Relaxed surfaces of ScC (Fm-3m)

Miller indices refer to the conventional cell with roughly a = 4.7 Å. A slab's termination, or an adsorbate's site, needn't be the most stable one. Unless it was free, the lattice is the bulk crystal's, which may come from another functional.

A (331) slab (30 C and 30 Sc atoms), relaxed in r2SCAN:
60
Lattice="6.6164 0 0 1.6541 7.2101 0 0 0 30.9998" pbc="T T F"
Sc 1.975 6.847 7.471
Sc 3.86 1.135 7.813
C 1.837 4.813 8.078
C 1.97 0.472 8.641
C 5.319 0.112 8.72
Sc 1.667 2.776 8.682
C 3.87 2.899 9.4
C 5.198 2.949 9.529
Sc 3.39 5.329 9.601
Sc 6.751 5.335 9.604
C 6.465 3.035 9.915
Sc 6.624 0.726 10.583
Sc 3.36 0.681 10.676
C 1.755 5.621 11.117
C 5.024 5.679 11.104
Sc 4.966 3.448 11.844
Sc 1.576 3.446 11.864
C 1.695 1.182 12.104
C 5.006 1.13 12.197
Sc 3.326 6.076 12.732
Sc 6.648 6.074 12.753
C 3.297 3.79 13.32
C 6.608 3.798 13.34
Sc 3.319 1.518 13.813
Sc 6.627 1.51 13.819
C 1.673 6.456 14.375
C 4.962 6.456 14.37
Sc 1.651 4.175 14.932
Sc 4.964 4.174 14.932
C 1.662 1.892 15.467
C 4.957 1.905 15.477
Sc 3.31 6.833 16.012
Sc 6.623 6.832 16.013
C 3.312 4.551 16.574
C 6.601 4.552 16.569
Sc 3.301 2.279 17.131
Sc 6.609 2.287 17.125
C 3.323 0.007 17.625
C 1.666 7.209 17.604
Sc 1.626 4.933 18.192
Sc 4.948 4.932 18.213
C 1.613 2.667 18.747
C 4.924 2.615 18.84
Sc 1.654 0.349 19.1
Sc 5.044 0.351 19.08
C 3.25 5.328 19.841
C 6.518 5.386 19.827
Sc 3.26 3.116 20.269
Sc 6.612 3.071 20.362
C 6.772 0.762 21.029
Sc 1.523 5.672 21.34
Sc 4.884 5.678 21.344
C 1.422 0.848 21.415
C 2.75 0.898 21.544
C 1.301 3.686 22.225
Sc 4.952 1.021 22.262
C 4.65 3.325 22.303
C 6.437 6.195 22.866
Sc 2.759 2.662 23.131
Sc 6.299 4.16 23.474
